Relaxed structures: Rb2ZnSnTe4

A uniaxial stress strained Rb2ZnSnTe4 along [001]. Positive strain is tensile. The atoms and the rest of the lattice relaxed, so that the only stress is the imposed one.

Rb2ZnSnTe4 (I-42m), -0.5% uniaxial strain along [001], relaxed in HSE06 (VASP):
{"group": "I-42m", "cell": {"a": 8.96, "c": 7.222}, "sites": [["Rb", "4c", 0, 0.5, 0], ["Sn", "2b", 0, 0, 0.5], ["Te", "8i", 0.1631, 0.1631, 0.7538], ["Zn", "2a", 0, 0, 0]]}

Rb2ZnSnTe4 (I-42m), -0.5% uniaxial strain along [001], relaxed in PBEsol (GPAW):
{"group": "I-42m", "cell": {"a": 8.736, "c": 7.076}, "sites": [["Rb", "4c", 0, 0.5, 0], ["Sn", "2b", 0, 0, 0.5], ["Te", "8i", 0.1684, 0.1684, 0.7582], ["Zn", "2a", 0, 0, 0]]}

Rb2ZnSnTe4 (I-42m), -0.5% uniaxial strain along [001], relaxed in r2SCAN (VASP):
{"group": "I-42m", "cell": {"a": 8.932, "c": 7.198}, "sites": [["Rb", "4c", 0, 0.5, 0], ["Sn", "2b", 0, 0, 0.5], ["Te", "8i", 0.1643, 0.1643, 0.7562], ["Zn", "2a", 0, 0, 0]]}

Rb2ZnSnTe4 (I-42m), -1% uniaxial strain along [001], relaxed in HSE06 (VASP):
{"group": "I-42m", "cell": {"a": 8.968, "c": 7.186}, "sites": [["Rb", "4c", 0, 0.5, 0], ["Sn", "2b", 0, 0, 0.5], ["Te", "8i", 0.1633, 0.1633, 0.754], ["Zn", "2a", 0, 0, 0]]}

Rb2ZnSnTe4 (I-42m), -1% uniaxial strain along [001], relaxed in PBEsol (GPAW):
{"group": "I-42m", "cell": {"a": 8.744, "c": 7.04}, "sites": [["Rb", "4c", 0, 0.5, 0], ["Sn", "2b", 0, 0, 0.5], ["Te", "8i", 0.1687, 0.1687, 0.7584], ["Zn", "2a", 0, 0, 0]]}

Rb2ZnSnTe4 (I-42m), -1% uniaxial strain along [001], relaxed in r2SCAN (VASP):
{"group": "I-42m", "cell": {"a": 8.94, "c": 7.162}, "sites": [["Rb", "4c", 0, 0.5, 0], ["Sn", "2b", 0, 0, 0.5], ["Te", "8i", 0.1645, 0.1645, 0.7564], ["Zn", "2a", 0, 0, 0]]}

Rb2ZnSnTe4 (I-42m), -1.5% uniaxial strain along [001], relaxed in HSE06 (VASP):
{"group": "I-42m", "cell": {"a": 8.976, "c": 7.149}, "sites": [["Rb", "4c", 0, 0.5, 0], ["Sn", "2b", 0, 0, 0.5], ["Te", "8i", 0.1636, 0.1636, 0.7542], ["Zn", "2a", 0, 0, 0]]}

Rb2ZnSnTe4 (I-42m), -1.5% uniaxial strain along [001], relaxed in PBEsol (GPAW):
{"group": "I-42m", "cell": {"a": 8.753, "c": 7.004}, "sites": [["Rb", "4c", 0, 0.5, 0], ["Sn", "2b", 0, 0, 0.5], ["Te", "8i", 0.169, 0.169, 0.7586], ["Zn", "2a", 0, 0, 0]]}

Rb2ZnSnTe4 (I-42m), -1.5% uniaxial strain along [001], relaxed in r2SCAN (VASP):
{"group": "I-42m", "cell": {"a": 8.949, "c": 7.126}, "sites": [["Rb", "4c", 0, 0.5, 0], ["Sn", "2b", 0, 0, 0.5], ["Te", "8i", 0.1648, 0.1648, 0.7566], ["Zn", "2a", 0, 0, 0]]}

Rb2ZnSnTe4 (I-42m), -1.5% uniaxial strain along [001], other dimensions held, relaxed in HSE06 (VASP):
{"group": "I-42m", "cell": {"a": 8.954, "c": 7.149}, "sites": [["Rb", "4c", 0, 0.5, 0], ["Sn", "2b", 0, 0, 0.5], ["Te", "8i", 0.164, 0.164, 0.7543], ["Zn", "2a", 0, 0, 0]]}

Rb2ZnSnTe4 (I-42m), -1.5% uniaxial strain along [001], other dimensions held, relaxed in PBEsol (GPAW):
{"group": "I-42m", "cell": {"a": 8.728, "c": 7.004}, "sites": [["Rb", "4c", 0, 0.5, 0], ["Sn", "2b", 0, 0, 0.5], ["Te", "8i", 0.1694, 0.1694, 0.7586], ["Zn", "2a", 0, 0, 0]]}

Rb2ZnSnTe4 (I-42m), -1.5% uniaxial strain along [001], other dimensions held, relaxed in r2SCAN (VASP):
{"group": "I-42m", "cell": {"a": 8.923, "c": 7.126}, "sites": [["Rb", "4c", 0, 0.5, 0], ["Sn", "2b", 0, 0, 0.5], ["Te", "8i", 0.1651, 0.1651, 0.7566], ["Zn", "2a", 0, 0, 0]]}
